Relaxed point defects in Sc6SeO12 (R-3)

Each is one defect in a periodic cell, named by the atoms that it adds and removes. Nearby atoms may have rearranged, and its site needn't be the most stable one. Unless it was free, the lattice is the bulk crystal's, which may come from another functional.

One O vacancy (O71Sc36Se6, charge +2), loosely relaxed in r2SCAN:
113
Lattice="0 -10.4975 -2.9041 -9.0911 -5.2488 2.9041 -9.0911 0 -8.7122" pbc="T T T"
O -10.541 -10.142 -10.571
O -12.529 -11.603 -9.277
O -8.461 -7.177 -9.158
Sc -14.484 -11.149 -8.921
Sc -10.515 -6.814 -8.92
Sc -9.871 -3.193 -8.912
Se -13.642 -7.891 -8.688
Se -9.08 -0.005 -8.703
Sc -11.316 -10.24 -8.587
Sc -7.414 -8.829 -8.584
O -10.244 -12.014 -8.18
O -7.184 -10.759 -8.163
O -16.353 -10.789 -8.079
O -11.756 -2.837 -8.134
O -17.108 -14.651 -7.716
O -13.193 -9.347 -7.715
O -15.13 -7.568 -7.73
O -5.962 -7.514 -7.735
O -12.606 -6.742 -7.725
O -8.634 -1.483 -7.749
O -14.62 -14.274 -6.766
O -12.111 -13.431 -6.818
O -14.098 -11.692 -6.82
O -10.108 -6.462 -6.798
O -7.602 -5.602 -6.781
O -9.569 -3.836 -6.812
O -10.834 -10.082 -6.56
O -8.038 -8.912 -6.577
O -8.347 -12.247 -6.414
O -17.052 -9.01 -6.355
O -12.902 -4.377 -6.383
O -6.444 -2.439 -6.405
Sc -10.41 -12.108 -6.052
Sc -16.09 -10.862 -5.989
Sc -6.967 -10.836 -6.049
Sc -14.994 -4.33 -6.031
Sc -5.879 -4.336 -6.026
Sc -11.499 -2.983 -6.029
Se -13.561 -13.092 -5.826
Sc -9.816 -8.413 -5.773
Se -9.089 -5.262 -5.811
Sc -12.819 -9.836 -5.612
Sc -3.762 -9.842 -5.601
Sc -15.759 -7.587 -5.607
Sc -6.685 -7.554 -5.615
Sc -12.308 -6.192 -5.593
Sc -8.311 -2.028 -5.616
O -14.769 -9.456 -5.257
O -5.726 -9.397 -5.27
O -11.745 -8.093 -5.19
O -5.293 -6.151 -5.248
O -14.387 -6.149 -5.24
O -12.524 -11.92 -4.904
O -10.59 -4.95 -4.86
O -13.098 -14.502 -4.812
O -8.63 -6.715 -4.815
O -8.08 -4.135 -4.837
O -10.133 -11.558 -3.901
O -7.622 -10.802 -3.894
O -5.575 -3.764 -3.886
O -5.024 -1.179 -3.9
O -9.528 -8.988 -3.814
O -12.893 -9.61 -3.473
O -3.804 -9.597 -3.472
O -6.454 -7.659 -3.49
O -12.485 -6.33 -3.466
O -3.405 -6.331 -3.478
Sc -9.883 -13.713 -3.134
Sc -5.902 -9.562 -3.122
Sc -11.529 -8.172 -3.06
Sc -2.417 -8.168 -3.119
Sc -14.414 -5.955 -3.133
Sc -5.342 -5.888 -3.127
Se -9.085 -10.504 -2.878
Se -4.566 -2.62 -2.9
Sc -6.695 -12.817 -2.696
Sc -12.281 -11.418 -2.696
Sc -3.236 -11.439 -2.727
Sc -8.301 -7.268 -2.652
Sc -11.2 -4.906 -2.688
Sc -2.154 -4.881 -2.708
Sc -7.757 -3.572 -2.697
O -11.738 -13.324 -2.324
O -5.311 -11.388 -2.337
O -10.228 -6.753 -2.311
O -1.156 -6.73 -2.307
O -7.201 -5.483 -2.323
O -9.858 -3.436 -2.345
O -8.654 -11.976 -1.934
O -10.577 -10.16 -1.909
O -8.044 -9.408 -1.886
O -4.097 -4.06 -1.91
O -6.067 -2.285 -1.941
O -3.547 -1.47 -1.929
O -5.542 -9.027 -0.978
O -12.148 -8.195 -0.959
O -4.977 -6.456 -0.987
O -1.064 -1.088 -0.955
O -9.544 -14.269 -0.933
O -2.953 -8.25 -0.888
O -6.473 -12.917 -0.574
O -8.338 -7.025 -0.555
O -10.976 -4.998 -0.568
O -1.907 -4.995 -0.562
O -7.968 -3.737 -0.585
Sc -10.436 -6.906 -0.202
Sc -6.973 -5.581 -0.22
Sc -8.354 -12.562 0.225
Sc -7.776 -8.847 0.242
Sc -3.793 -4.604 0.217
O -9.855 -8.721 0.605
O -5.709 -4.16 0.573
O -7.616 -5.585 1.917

One Sc vacancy (O72Sc35Se6, charge -3), loosely relaxed in r2SCAN:
113
Lattice="0 -10.4975 -2.9041 -9.0911 -5.2488 2.9041 -9.0911 0 -8.7122" pbc="T T T"
O -10.597 -10.212 -10.696
O -12.499 -11.618 -9.295
O -8.34 -6.969 -9.264
Sc -14.414 -11.117 -8.922
Sc -9.863 -3.262 -8.933
Sc -10.412 -6.979 -8.806
Sc -11.226 -10.178 -8.446
O -9.827 -8.836 -8.405
Sc -7.837 -8.828 -8.448
O -10.2 -12.044 -8.163
O -7.186 -10.73 -8.178
O -16.283 -10.73 -8.131
O -11.728 -2.855 -8.147
O -17.142 -14.616 -7.769
O -13.23 -9.32 -7.752
O -6.05 -7.52 -7.757
O -12.619 -6.74 -7.752
O -8.598 -1.444 -7.756
O -15.143 -7.534 -7.746
O -14.627 -14.259 -6.807
O -12.131 -13.443 -6.759
O -14.106 -11.683 -6.811
O -10.151 -6.208 -6.791
O -7.597 -5.561 -6.792
O -9.507 -3.718 -6.781
O -11.165 -10.417 -6.475
O -8.324 -12.239 -6.381
O -17.029 -8.974 -6.388
O -7.949 -8.959 -6.435
O -12.865 -4.38 -6.392
O -6.396 -2.398 -6.389
Sc -7.053 -10.699 -6.056
Sc -10.416 -12.141 -6.035
Sc -16.019 -10.845 -6.013
Sc -14.956 -4.316 -6.024
Sc -5.885 -4.318 -6.017
Sc -11.482 -2.952 -6.012
Se -13.645 -13.111 -5.801
Se -9.083 -5.22 -5.798
Sc -3.788 -9.88 -5.589
Sc -12.809 -9.825 -5.589
Sc -15.736 -7.564 -5.586
Sc -6.823 -7.546 -5.618
Sc -12.172 -6.234 -5.633
Sc -8.284 -2.005 -5.606
O -14.378 -6.124 -5.254
O -14.784 -9.41 -5.219
O -5.7 -9.388 -5.217
O -11.851 -8.113 -5.233
O -5.327 -6.15 -5.232
O -13.195 -14.581 -4.817
O -12.648 -12.012 -4.785
O -10.561 -4.84 -4.81
O -8.021 -4.048 -4.845
O -8.564 -6.547 -4.746
O -10.119 -11.619 -3.873
O -7.595 -10.839 -3.86
O -5.564 -3.763 -3.88
O -5.017 -1.17 -3.869
O -9.518 -9.033 -3.745
O -3.806 -9.629 -3.47
O -6.472 -7.664 -3.465
O -3.428 -6.376 -3.453
O -12.472 -6.302 -3.503
O -12.878 -9.629 -3.425
Sc -11.474 -8.185 -3.243
Sc -9.882 -13.724 -3.123
Sc -5.916 -9.568 -3.124
Sc -2.408 -8.215 -3.096
Sc -14.404 -5.852 -3.138
Sc -5.362 -5.896 -3.138
Se -9.095 -10.494 -2.87
Se -4.538 -2.627 -2.907
Sc -6.679 -12.801 -2.689
Sc -12.321 -11.447 -2.675
Sc -3.199 -11.445 -2.685
Sc -8.351 -7.286 -2.717
Sc -2.128 -4.962 -2.674
Sc -11.229 -4.897 -2.69
Sc -7.733 -3.552 -2.696
O -11.75 -13.354 -2.314
O -5.294 -11.378 -2.328
O -1.14 -6.803 -2.309
O -10.252 -6.749 -2.332
O -7.203 -5.467 -2.326
O -9.825 -3.494 -2.316
O -8.62 -11.987 -1.914
O -10.581 -10.261 -1.856
O -8.023 -9.421 -1.858
O -4.054 -4.08 -1.923
O -6.015 -2.348 -1.901
O -3.516 -1.489 -1.916
O -9.566 -14.303 -1.004
O -5.592 -8.998 -0.994
O -12.145 -8.183 -0.991
O -3.082 -8.195 -0.985
O -5.028 -6.419 -0.993
O -0.99 -1.159 -1.014
O -6.431 -12.9 -0.576
O -8.349 -7.006 -0.589
O -10.996 -5.019 -0.564
O -1.88 -5.036 -0.578
O -7.953 -3.725 -0.563
Sc -10.452 -6.941 -0.235
Sc -6.964 -5.573 -0.227
Se -4.559 -7.874 -0.015
Sc -8.305 -12.51 0.24
Sc -7.742 -8.816 0.213
Sc -3.741 -4.633 0.213
O -9.842 -8.761 0.56
O -5.675 -4.156 0.566
O -7.593 -5.564 1.892
Se -9.082 -5.252 2.881

One Sc vacancy (O72Sc35Se6, charge -2, atomic moments summing to 0.9 μB), loosely relaxed in r2SCAN:
113
Lattice="0 -10.4975 -2.9041 -9.0911 -5.2488 2.9041 -9.0911 0 -8.7122" pbc="T T T"
O -10.587 -10.179 -10.659
O -12.505 -11.616 -9.292
O -8.344 -6.988 -9.264
Sc -14.427 -11.117 -8.926
Sc -9.865 -3.246 -8.925
Sc -10.405 -6.948 -8.797
Sc -7.693 -8.823 -8.519
Sc -11.25 -10.201 -8.446
O -9.728 -8.887 -8.27
O -10.216 -12.048 -8.16
O -7.168 -10.74 -8.167
O -11.737 -2.849 -8.151
O -16.293 -10.73 -8.129
O -17.148 -14.608 -7.759
O -8.605 -1.439 -7.751
O -13.236 -9.333 -7.743
O -15.135 -7.533 -7.749
O -6.043 -7.528 -7.746
O -12.606 -6.75 -7.745
O -14.651 -14.255 -6.795
O -12.142 -13.445 -6.773
O -14.115 -11.685 -6.805
O -10.15 -6.222 -6.796
O -7.598 -5.568 -6.788
O -9.51 -3.723 -6.785
O -11.15 -10.395 -6.483
O -7.986 -8.953 -6.488
O -8.34 -12.244 -6.387
O -17.032 -8.969 -6.388
O -12.867 -4.386 -6.395
O -6.407 -2.398 -6.394
Sc -7.029 -10.772 -6.056
Sc -10.428 -12.149 -6.031
Sc -16.034 -10.829 -6.014
Sc -14.949 -4.317 -6.031
Sc -5.885 -4.311 -6.017
Sc -11.487 -2.962 -6.019
Se -13.635 -13.11 -5.803
Se -9.09 -5.219 -5.801
Sc -3.798 -9.869 -5.603
Sc -12.818 -9.827 -5.587
Sc -15.738 -7.558 -5.592
Sc -6.823 -7.5 -5.612
Sc -12.171 -6.239 -5.634
Sc -8.297 -2.007 -5.613
O -5.746 -9.373 -5.26
O -14.376 -6.124 -5.252
O -14.787 -9.41 -5.22
O -11.844 -8.123 -5.231
O -5.331 -6.147 -5.233
O -13.187 -14.581 -4.826
O -12.632 -12.007 -4.798
O -8.567 -6.55 -4.752
O -10.563 -4.844 -4.813
O -8.028 -4.054 -4.849
O -10.126 -11.613 -3.876
O -7.6 -10.84 -3.873
O -5.565 -3.764 -3.878
O -5.02 -1.171 -3.874
O -9.51 -9.029 -3.762
O -3.826 -9.62 -3.486
O -6.474 -7.658 -3.479
O -3.422 -6.37 -3.458
O -12.463 -6.316 -3.507
O -12.883 -9.629 -3.428
Sc -11.464 -8.197 -3.233
Sc -9.884 -13.723 -3.122
Sc -5.931 -9.564 -3.131
Sc -2.415 -8.21 -3.098
Sc -14.389 -5.875 -3.144
Sc -5.355 -5.894 -3.132
Se -9.096 -10.488 -2.879
Se -4.539 -2.627 -2.907
Sc -6.684 -12.802 -2.691
Sc -12.311 -11.444 -2.676
Sc -3.208 -11.437 -2.689
Sc -8.347 -7.286 -2.708
Sc -2.127 -4.955 -2.673
Sc -11.223 -4.907 -2.691
Sc -7.74 -3.562 -2.698
O -11.751 -13.353 -2.318
O -5.301 -11.373 -2.332
O -10.248 -6.753 -2.325
O -1.147 -6.804 -2.293
O -7.197 -5.469 -2.321
O -9.833 -3.491 -2.317
O -8.628 -11.981 -1.922
O -10.582 -10.242 -1.863
O -8.014 -9.419 -1.867
O -4.058 -4.078 -1.919
O -6.029 -2.328 -1.914
O -3.523 -1.484 -1.919
O -9.565 -14.293 -0.992
O -5.577 -8.997 -1
O -12.148 -8.185 -0.984
O -3.036 -8.222 -0.95
O -5.001 -6.427 -0.992
O -1.014 -1.138 -0.993
O -6.438 -12.901 -0.576
O -8.352 -7.005 -0.582
O -11.007 -5.017 -0.566
O -1.871 -5.044 -0.562
O -7.955 -3.729 -0.568
Sc -10.46 -6.937 -0.229
Sc -6.963 -5.577 -0.224
Se -4.548 -7.882 -0.008
Sc -8.314 -12.505 0.225
Sc -7.747 -8.813 0.213
Sc -3.745 -4.636 0.214
O -9.849 -8.752 0.574
O -5.676 -4.156 0.563
O -7.597 -5.56 1.902
Se -9.085 -5.246 2.888

One Se vacancy (O72Sc36Se5, charge -6), loosely relaxed in r2SCAN:
113
Lattice="0 -10.4975 -2.9041 -9.0911 -5.2488 2.9041 -9.0911 0 -8.7122" pbc="T T T"
O -10.956 -10.044 -10.577
O -12.542 -11.699 -9.206
O -8.393 -6.898 -9.195
Sc -14.434 -11.151 -8.997
Sc -10.435 -6.887 -8.897
Sc -9.829 -3.083 -8.876
Sc -11.222 -10.207 -8.639
Sc -7.762 -8.783 -8.64
O -16.258 -10.747 -8.16
O -7.225 -10.699 -8.166
O -9.864 -8.756 -8.158
O -10.22 -12.038 -8.143
O -11.761 -2.872 -8.052
O -13.098 -9.341 -7.777
O -15.105 -7.746 -7.752
O -16.861 -14.352 -7.67
O -6.024 -7.57 -7.738
O -12.695 -6.718 -7.657
O -8.567 -1.842 -7.665
O -14.512 -14.28 -6.759
O -14.093 -11.678 -6.787
O -7.609 -5.579 -6.773
O -12.09 -13.415 -6.747
O -10.12 -6.445 -6.745
O -9.671 -3.921 -6.746
O -8.349 -12.232 -6.355
O -17.032 -9.002 -6.447
O -7.977 -8.961 -6.364
O -10.971 -10.286 -6.34
O -12.905 -4.398 -6.33
O -6.348 -2.406 -6.287
Sc -16.062 -10.779 -6.074
Sc -6.999 -10.792 -6.077
Sc -9.904 -8.533 -6.061
Sc -5.89 -4.312 -6.053
Sc -10.399 -12.182 -6.032
Sc -15.161 -4.34 -5.975
Sc -11.541 -2.967 -5.986
Se -13.606 -13.118 -5.797
Se -9.113 -5.281 -5.78
Sc -8.301 -2.022 -5.729
Sc -12.861 -9.879 -5.616
Sc -3.758 -9.872 -5.622
Sc -6.691 -7.546 -5.618
Sc -15.901 -7.408 -5.646
Sc -12.352 -6.198 -5.546
O -5.694 -9.378 -5.302
O -14.778 -9.412 -5.223
O -11.763 -8.106 -5.223
O -5.305 -6.124 -5.239
O -14.365 -6.134 -5.141
O -13.105 -14.553 -4.789
O -12.627 -11.956 -4.817
O -8.593 -6.707 -4.802
O -10.588 -5.02 -4.756
O -8.091 -4.118 -4.835
O -7.594 -10.726 -3.958
O -10.091 -11.628 -3.877
O -9.59 -9.04 -3.91
O -5.556 -3.79 -3.896
O -5.077 -1.193 -3.924
O -3.817 -9.611 -3.572
O -12.878 -9.622 -3.474
O -6.42 -7.64 -3.49
O -3.405 -6.334 -3.49
O -12.488 -6.368 -3.412
Sc -5.831 -9.548 -3.168
Sc -2.279 -8.339 -3.069
Sc -11.492 -8.2 -3.095
Sc -14.424 -5.875 -3.091
Sc -5.322 -5.867 -3.098
Sc -9.882 -13.725 -2.98
Se -9.068 -10.465 -2.931
Se -4.576 -2.628 -2.916
Sc -6.642 -12.78 -2.727
Sc -12.293 -11.434 -2.66
Sc -3.023 -11.405 -2.74
Sc -8.278 -7.213 -2.651
Sc -7.783 -3.564 -2.68
Sc -11.183 -4.955 -2.636
Sc -2.12 -4.968 -2.64
O -11.836 -13.34 -2.426
O -5.278 -11.348 -2.383
O -7.212 -5.461 -2.373
O -9.834 -3.514 -2.357
O -10.205 -6.785 -2.348
O -1.15 -6.744 -2.265
O -8.511 -11.825 -1.967
O -8.061 -9.3 -1.968
O -6.092 -2.331 -1.965
O -3.67 -1.467 -1.954
O -10.573 -10.167 -1.941
O -4.089 -4.068 -1.927
O -5.486 -9.027 -1.057
O -9.613 -13.906 -1.046
O -12.158 -8.177 -0.974
O -3.077 -8 -0.963
O -1.321 -1.395 -1.041
O -5.084 -6.406 -0.937
O -6.42 -12.873 -0.661
O -8.318 -6.99 -0.554
O -1.924 -4.999 -0.553
O -7.963 -3.708 -0.57
O -10.957 -5.047 -0.547
Sc -10.42 -6.963 -0.072
Sc -6.96 -5.539 -0.072
Se -4.545 -7.873 0
Sc -8.352 -12.665 0.163
Sc -7.748 -8.859 0.184
Sc -3.749 -4.595 0.284
O -9.789 -8.848 0.482
O -5.639 -4.046 0.492
O -7.228 -5.702 1.866

One Se vacancy (O72Sc36Se5, charge -5, atomic moments summing to 0.9 μB), loosely relaxed in r2SCAN:
113
Lattice="0 -10.4975 -2.9041 -9.0911 -5.2488 2.9041 -9.0911 0 -8.7122" pbc="T T T"
O -10.921 -10.015 -10.587
O -12.525 -11.67 -9.231
O -8.381 -6.93 -9.226
Sc -14.433 -11.147 -8.988
Sc -10.431 -6.893 -8.91
Sc -9.825 -3.09 -8.865
Sc -11.21 -10.216 -8.582
Sc -7.754 -8.798 -8.631
O -16.261 -10.743 -8.161
O -7.221 -10.708 -8.166
O -9.858 -8.757 -8.162
O -10.221 -12.042 -8.142
O -11.766 -2.874 -8.062
O -13.108 -9.334 -7.768
O -16.864 -14.394 -7.7
O -15.107 -7.703 -7.738
O -6.026 -7.565 -7.742
O -12.677 -6.726 -7.675
O -8.564 -1.842 -7.664
O -14.534 -14.272 -6.759
O -12.097 -13.421 -6.754
O -14.087 -11.675 -6.793
O -10.122 -6.446 -6.754
O -7.615 -5.586 -6.776
O -9.672 -3.918 -6.744
O -8.35 -12.233 -6.356
O -10.974 -10.284 -6.353
O -17.033 -9.016 -6.438
O -7.973 -8.963 -6.38
O -12.905 -4.398 -6.335
O -6.344 -2.409 -6.293
Sc -16.06 -10.796 -6.071
Sc -6.995 -10.795 -6.072
Sc -9.898 -8.524 -6.059
Sc -10.403 -12.185 -6.026
Sc -15.14 -4.333 -5.971
Sc -5.893 -4.319 -6.047
Sc -11.542 -2.966 -5.992
Se -13.607 -13.115 -5.798
Se -9.116 -5.287 -5.783
Sc -8.297 -2.027 -5.722
Sc -12.86 -9.878 -5.607
Sc -3.762 -9.87 -5.62
Sc -15.889 -7.457 -5.604
Sc -6.692 -7.549 -5.618
Sc -12.344 -6.198 -5.552
O -5.694 -9.38 -5.292
O -14.78 -9.421 -5.222
O -11.761 -8.107 -5.223
O -14.37 -6.135 -5.158
O -5.303 -6.127 -5.24
O -13.116 -14.556 -4.796
O -12.62 -11.958 -4.818
O -8.598 -6.713 -4.804
O -10.59 -5.019 -4.76
O -8.088 -4.124 -4.838
O -7.593 -10.727 -3.953
O -10.094 -11.621 -3.875
O -9.585 -9.033 -3.908
O -5.562 -3.788 -3.894
O -5.067 -1.19 -3.917
O -3.812 -9.611 -3.554
O -12.88 -9.618 -3.473
O -6.422 -7.639 -3.489
O -3.402 -6.325 -3.491
O -12.489 -6.366 -3.421
Sc -5.838 -9.548 -3.161
Sc -2.293 -8.288 -3.109
Sc -11.491 -8.197 -3.095
Sc -14.421 -5.876 -3.093
Sc -5.322 -5.868 -3.105
Sc -9.885 -13.719 -2.992
Se -9.066 -10.458 -2.93
Se -4.575 -2.632 -2.914
Sc -6.641 -12.78 -2.72
Sc -12.29 -11.427 -2.665
Sc -3.042 -11.414 -2.741
Sc -8.284 -7.222 -2.653
Sc -7.779 -3.561 -2.686
Sc -11.187 -4.951 -2.641
Sc -2.122 -4.95 -2.641
O -11.838 -13.337 -2.42
O -5.278 -11.349 -2.377
O -7.208 -5.462 -2.359
O -9.833 -3.513 -2.357
O -10.21 -6.783 -2.333
O -1.149 -6.73 -2.274
O -8.511 -11.828 -1.968
O -8.061 -9.3 -1.958
O -6.085 -2.325 -1.958
O -3.648 -1.475 -1.954
O -10.568 -10.16 -1.936
O -4.095 -4.071 -1.92
O -9.618 -13.903 -1.049
O -5.505 -9.02 -1.038
O -12.157 -8.182 -0.971
O -3.075 -8.045 -0.975
O -1.317 -1.351 -1.012
O -5.074 -6.412 -0.945
O -6.416 -12.873 -0.651
O -8.323 -6.989 -0.551
O -1.921 -5.003 -0.551
O -7.962 -3.705 -0.571
O -10.962 -5.037 -0.547
Sc -10.428 -6.948 -0.082
Sc -6.971 -5.531 -0.131
Se -4.545 -7.873 0
Sc -8.357 -12.656 0.153
Sc -7.752 -8.853 0.197
Sc -3.749 -4.599 0.275
O -9.801 -8.816 0.514
O -5.657 -4.077 0.518
O -7.258 -5.732 1.873

One interstitial O atom (O73Sc36Se6, charge -2), loosely relaxed in r2SCAN:
115
Lattice="0 -10.4975 -2.9041 -9.0911 -5.2488 2.9041 -9.0911 0 -8.7122" pbc="T T T"
Se -9.082 -10.501 -11.595
O -10.586 -10.189 -10.634
O -12.511 -11.589 -9.306
O -8.33 -7.003 -9.302
Sc -14.439 -11.112 -8.943
Sc -10.423 -6.944 -8.942
Sc -9.863 -3.254 -8.931
Se -13.613 -7.876 -8.703
Sc -11.224 -10.168 -8.523
Sc -7.725 -8.825 -8.497
O -10.218 -12.01 -8.183
O -16.31 -10.708 -8.165
O -9.82 -8.756 -8.158
O -11.746 -2.848 -8.156
O -7.164 -10.736 -8.137
O -17.168 -14.606 -7.712
O -13.189 -9.342 -7.741
O -6.046 -7.557 -7.745
O -15.107 -7.53 -7.732
O -12.57 -6.774 -7.71
O -8.596 -1.44 -7.709
O -12.191 -13.356 -6.863
O -10.123 -6.368 -6.857
O -7.599 -5.584 -6.871
O -9.534 -3.784 -6.867
O -14.669 -14.251 -6.805
O -14.147 -11.651 -6.803
O -8.361 -12.307 -6.397
O -11.007 -10.233 -6.421
O -7.951 -9.023 -6.39
O -17.02 -8.938 -6.408
O -12.893 -4.369 -6.402
O -6.386 -2.383 -6.389
Sc -10.479 -12.133 -6.055
Sc -16.051 -10.808 -6.053
Sc -6.959 -10.891 -6.016
Sc -9.863 -8.47 -6.034
Sc -14.962 -4.289 -6.016
Sc -5.915 -4.319 -6.033
Sc -11.493 -2.953 -6.042
Se -9.083 -5.243 -5.888
Se -13.634 -13.117 -5.829
Sc -12.863 -9.87 -5.608
Sc -3.762 -9.901 -5.631
Sc -6.682 -7.581 -5.605
Sc -15.749 -7.53 -5.59
Sc -12.269 -6.174 -5.593
Sc -8.272 -2.006 -5.595
O -14.782 -9.381 -5.252
O -11.752 -8.095 -5.252
O -5.297 -6.147 -5.266
O -5.7 -9.423 -5.232
O -14.355 -6.109 -5.231
O -10.093 -13.763 -5.063
O -8.646 -6.76 -4.97
O -10.612 -4.858 -4.963
O -7.987 -4.112 -4.966
O -13.184 -14.556 -4.858
O -12.632 -11.965 -4.854
O -7.621 -10.842 -3.897
O -9.587 -9.071 -3.93
O -5.533 -3.771 -3.923
O -4.989 -1.176 -3.889
O -10.174 -11.574 -3.848
O -12.911 -9.654 -3.503
O -3.814 -9.622 -3.477
O -6.477 -7.611 -3.492
O -3.368 -6.364 -3.496
O -12.424 -6.335 -3.482
Sc -5.28 -5.863 -3.152
Sc -9.9 -13.691 -3.075
Sc -5.951 -9.533 -3.124
Sc -11.52 -8.257 -3.13
Sc -2.424 -8.213 -3.118
Sc -14.352 -5.845 -3.105
O -9.085 -5.252 -3
Se -9.112 -10.469 -2.911
Se -4.565 -2.657 -2.903
Sc -6.707 -12.8 -2.731
Sc -12.281 -11.446 -2.716
Sc -3.235 -11.44 -2.703
Sc -8.326 -6.998 -2.675
Sc -10.976 -5.048 -2.663
Sc -2.14 -4.918 -2.7
Sc -7.961 -3.718 -2.678
O -11.789 -13.365 -2.328
O -5.331 -11.357 -2.341
O -1.146 -6.784 -2.332
O -10.307 -7.099 -2.144
O -6.874 -5.391 -2.148
O -8.653 -11.958 -1.927
O -10.598 -10.157 -1.91
O -8.061 -9.388 -1.942
O -4.084 -4.1 -1.899
O -6.026 -2.292 -1.936
O -3.514 -1.506 -1.917
O -5.572 -8.984 -0.986
O -3.027 -8.241 -0.967
O -4.906 -6.432 -0.951
O -0.999 -1.145 -0.951
O -9.563 -14.297 -0.95
O -12.172 -8.261 -0.931
O -6.451 -12.893 -0.584
O -1.883 -5.03 -0.58
O -8.327 -6.948 -0.529
O -10.957 -5.056 -0.53
O -7.999 -3.74 -0.537
Sc -10.474 -6.972 -0.162
Sc -6.911 -5.566 -0.167
Sc -8.312 -12.499 0.203
Sc -7.746 -8.784 0.172
Sc -3.754 -4.649 0.202
O -9.819 -8.778 0.578
O -5.669 -4.113 0.578
O -7.577 -5.556 1.961

One interstitial O atom (O73Sc36Se6, charge -1, atomic moments summing to 0.8 μB), loosely relaxed in r2SCAN:
115
Lattice="0 -10.4975 -2.9041 -9.0911 -5.2488 2.9041 -9.0911 0 -8.7122" pbc="T T T"
Se -9.086 -10.499 -11.599
O -10.587 -10.185 -10.637
O -12.508 -11.592 -9.301
O -8.331 -7 -9.301
Sc -14.435 -11.114 -8.937
Sc -10.429 -6.944 -8.946
Sc -9.868 -3.255 -8.934
Se -13.618 -7.878 -8.707
Sc -11.224 -10.167 -8.521
Sc -7.732 -8.819 -8.501
O -10.222 -12.013 -8.169
O -16.306 -10.711 -8.162
O -9.824 -8.754 -8.156
O -11.747 -2.85 -8.154
O -7.174 -10.731 -8.136
O -17.165 -14.609 -7.717
O -13.189 -9.341 -7.739
O -6.035 -7.562 -7.742
O -15.113 -7.531 -7.735
O -12.579 -6.773 -7.716
O -8.604 -1.441 -7.714
O -10.124 -6.372 -6.853
O -7.594 -5.578 -6.863
O -9.542 -3.785 -6.857
O -14.664 -14.253 -6.801
O -12.173 -13.385 -6.845
O -14.133 -11.659 -6.797
O -8.353 -12.293 -6.393
O -10.999 -10.241 -6.411
O -7.948 -9.005 -6.389
O -17.025 -8.945 -6.404
O -12.885 -4.373 -6.396
O -6.405 -2.387 -6.385
Sc -16.051 -10.807 -6.054
Sc -10.48 -12.141 -6.041
Sc -6.959 -10.867 -6.017
Sc -9.868 -8.479 -6.037
Sc -14.963 -4.294 -6.016
Sc -5.902 -4.313 -6.033
Sc -11.501 -2.943 -6.041
Se -9.083 -5.246 -5.909
Se -13.628 -13.122 -5.825
Sc -12.861 -9.871 -5.606
Sc -3.759 -9.895 -5.62
Sc -6.668 -7.578 -5.611
Sc -15.756 -7.536 -5.59
Sc -12.283 -6.183 -5.598
Sc -8.281 -1.993 -5.599
O -5.296 -6.138 -5.256
O -14.78 -9.385 -5.249
O -5.694 -9.416 -5.234
O -11.747 -8.096 -5.244
O -14.363 -6.115 -5.229
O -10.026 -13.807 -5.084
O -13.171 -14.567 -4.851
O -12.62 -11.974 -4.851
O -8.642 -6.739 -4.946
O -10.587 -4.88 -4.93
O -8.015 -4.126 -4.937
O -10.164 -11.575 -3.856
O -7.617 -10.835 -3.893
O -9.571 -9.052 -3.916
O -5.553 -3.765 -3.912
O -4.996 -1.175 -3.884
O -12.905 -9.645 -3.495
O -3.811 -9.627 -3.479
O -6.468 -7.621 -3.492
O -3.378 -6.361 -3.493
O -12.441 -6.337 -3.48
Sc -9.893 -13.688 -3.072
Sc -5.931 -9.541 -3.121
Sc -11.513 -8.251 -3.12
Sc -2.423 -8.212 -3.116
Sc -14.373 -5.85 -3.107
Sc -5.285 -5.856 -3.138
O -9.087 -5.254 -3.102
Se -9.108 -10.471 -2.909
Se -4.563 -2.652 -2.903
Sc -6.696 -12.804 -2.717
Sc -12.281 -11.443 -2.709
Sc -3.226 -11.442 -2.7
Sc -8.304 -7.112 -2.68
Sc -11.083 -5.013 -2.659
Sc -2.139 -4.922 -2.697
Sc -7.882 -3.643 -2.676
O -11.779 -13.361 -2.329
O -5.324 -11.362 -2.339
O -1.145 -6.783 -2.336
O -10.298 -7.016 -2.17
O -6.953 -5.42 -2.175
O -8.647 -11.953 -1.93
O -10.593 -10.149 -1.913
O -8.059 -9.377 -1.94
O -4.093 -4.1 -1.906
O -6.035 -2.293 -1.935
O -3.517 -1.506 -1.92
O -9.56 -14.296 -0.959
O -5.577 -8.989 -0.985
O -3.034 -8.238 -0.971
O -4.926 -6.431 -0.958
O -1.004 -1.141 -0.96
O -12.173 -8.25 -0.944
O -6.447 -12.894 -0.581
O -8.33 -6.96 -0.553
O -1.887 -5.03 -0.581
O -7.989 -3.738 -0.557
O -10.959 -5.05 -0.547
Sc -10.476 -6.97 -0.161
Sc -6.912 -5.579 -0.165
Sc -8.311 -12.501 0.205
Sc -7.746 -8.79 0.184
Sc -3.753 -4.648 0.205
O -9.825 -8.773 0.575
O -5.673 -4.124 0.578
O -7.583 -5.561 1.955
